Relaxed surfaces of Co2AsSb3 (P21)

Miller indices refer to the conventional cell with roughly a = 6.3 Å, b = 6.2 Å, c = 6.3 Å, beta = 116.8°. A slab's termination, or an adsorbate's site, needn't be the most stable one. Unless it was free, the lattice is the bulk crystal's, which may come from another functional.

A (100) slab (4 As, 8 Co and 12 Sb atoms), relaxed in RPBE:
24
Lattice="6.3402 0 0 0 6.471 0 0 0 24.0924" pbc="T T F"
Sb 4.118 6.371 7.203
Sb 5.455 3.226 7.295
Co 6.312 0.84 7.929
Sb 2.244 1.923 8.133
Co 3.168 4.252 8.093
As 0.912 5.167 8.256
Sb 5.368 1.711 10.031
As 4.066 4.949 10.082
Co 3.133 2.75 10.446
Co 6.281 5.858 10.392
Sb 2.29 0.335 11.172
Sb 0.858 3.611 11.217
Sb 4.028 2.86 12.876
Sb 5.46 6.136 12.92
Co 6.303 3.721 13.647
Co 3.111 0.613 13.701
As 0.896 1.522 14.01
Sb 2.198 4.76 14.061
As 4.082 1.304 15.836
Co 6.338 2.219 16
Sb 5.414 4.548 15.96
Co 3.142 5.631 16.164
Sb 2.285 3.245 16.798
Sb 0.948 0.1 16.89

A (100) slab with H added as an adsorbate (4 As, 8 Co, 1 H and 12 Sb atoms), relaxed in RPBE with the first 14 atoms held:
25
Lattice="6.3402 0 0 0 6.471 0 0 0 24.0924" pbc="T T F"
Sb 5.455 3.226 6.045
Sb 4.118 6.371 5.953
Co 6.312 0.84 6.679
Co 3.168 4.252 6.843
Sb 2.244 1.923 6.883
As 0.912 5.167 7.006
Sb 5.368 1.711 8.781
As 4.066 4.949 8.832
Co 6.281 5.858 9.142
Co 3.133 2.75 9.196
Sb 2.29 0.335 9.922
Sb 0.858 3.611 9.967
Sb 4.028 2.86 11.626
Sb 5.46 6.136 11.67
Co 3.108 0.611 12.431
Co 6.305 3.715 12.396
As 0.89 1.517 12.754
Sb 2.202 4.759 12.831
As 4.06 1.351 14.563
Co 6.328 2.242 14.738
Sb 5.407 4.579 14.681
Co 3.171 5.722 14.978
Sb 2.244 3.255 15.522
Sb 0.911 0.123 15.646
H 3.644 5.917 16.385

A (100) slab with H added as an adsorbate (4 As, 8 Co, 1 H and 12 Sb atoms), relaxed in RPBE with the first 14 atoms held:
25
Lattice="6.3402 0 0 0 6.471 0 0 0 24.0924" pbc="T T F"
Sb 5.455 3.226 6.045
Sb 4.118 6.371 5.953
Co 6.312 0.84 6.679
Co 3.168 4.252 6.843
Sb 2.244 1.923 6.883
As 0.912 5.167 7.006
Sb 5.368 1.711 8.781
As 4.066 4.949 8.832
Co 6.281 5.858 9.142
Co 3.133 2.75 9.196
Sb 2.29 0.335 9.922
Sb 0.858 3.611 9.967
Sb 4.028 2.86 11.626
Sb 5.46 6.136 11.67
Co 6.309 3.72 12.384
Co 3.103 0.614 12.467
As 0.905 1.554 12.752
Sb 2.206 4.758 12.79
As 4.061 1.254 14.653
Sb 5.372 4.495 14.681
Co 6.316 2.172 14.758
Co 3.118 5.554 14.938
Sb 2.232 3.186 15.541
Sb 0.898 0.007 15.697
H 0.501 6.362 17.384
